SrCoO6Br (P312)

SrCoO6Br was modelled from SrRhO6I (P312; itself a constructed crystal) by replacing Rh by Co, then replacing I by Br.

How was it computed?
Our DFT code relaxed the cell in HSE06, with our DFT code's soft PAW datasets, plane waves to 420 eV, Gaussian smearing of 0.02 eV. A copy was also relaxed with r2SCAN (our DFT code) and LDA+U (VASP; U = 5 eV on Co d).

Computing times, on virtual CPUs of a shared AMD EPYC server
Method | k-points | One run
HSE06 (our DFT code) | 5×5×4 | 96 s on 1 CPU
r2SCAN (our DFT code) | 5×5×4 | 27 s on 1 CPU
LDA+U (VASP) | 5×5×4 | not given
MS2 (VASP) | 5×5×4 | not given
mTASK (VASP) | 5×5×4 | not given
DD-RSH-CAM (our DFT code) | 3×3×3 | 49 s on 1 CPU
One run is the wall time to compute the 9-atom cell from scratch, at fixed geometry with those k-points, plus any analysis of its bands, orbitals and charges, which differs between methods. One run of DD-RSH-CAM (our DFT code) leaves out the run for its permittivity.

The properties listed below are for a state with no moment on Co. The formation energy's elemental references include the Br2 molecule.

Where are the atoms?
data_SrCoO6Br
_symmetry_space_group_name_H-M 'P312'
_symmetry_Int_Tables_number 149
_cell_length_a 4.848
_cell_length_b 4.848
_cell_length_c 5.43
_cell_angle_alpha 90
_cell_angle_beta 90
_cell_angle_gamma 120
loop_
_atom_site_label
_atom_site_fract_x
_atom_site_fract_y
_atom_site_fract_z
O1 0.6321 0.0166 0.3138
Sr1 0 0 0
Co1 0.3333 0.6667 0.5
Br1 0.6667 0.3333 0.5

What is known of its stability?
At 0 K, HSE06 finds no imaginary vibration at the zone centre.

What does the calculation predict?
Property | HSE06 | r2SCAN | LDA+U
Band gap (eV) | 3.40 | 1.34 | 1.31
Formation energy (eV/atom) | −0.879 | −1.003 | n/a
Volume per atom (Å³) | 12.28 | 12.44 | 11.94
Mean static permittivity | n/a | n/a | 9.6
Bulk modulus (GPa) | n/a | n/a | 128
Harmonic-mean electron mass (m_e) | n/a | 1.345 | 1.036

In HSE06 the gap is indirect. The hybrid DD-RSH-CAM in our DFT code disagrees on the band gap, giving 5.49 eV. PBEsol+DMFT in the program w2dynamics has no result, as its Monte Carlo chains stayed in different states.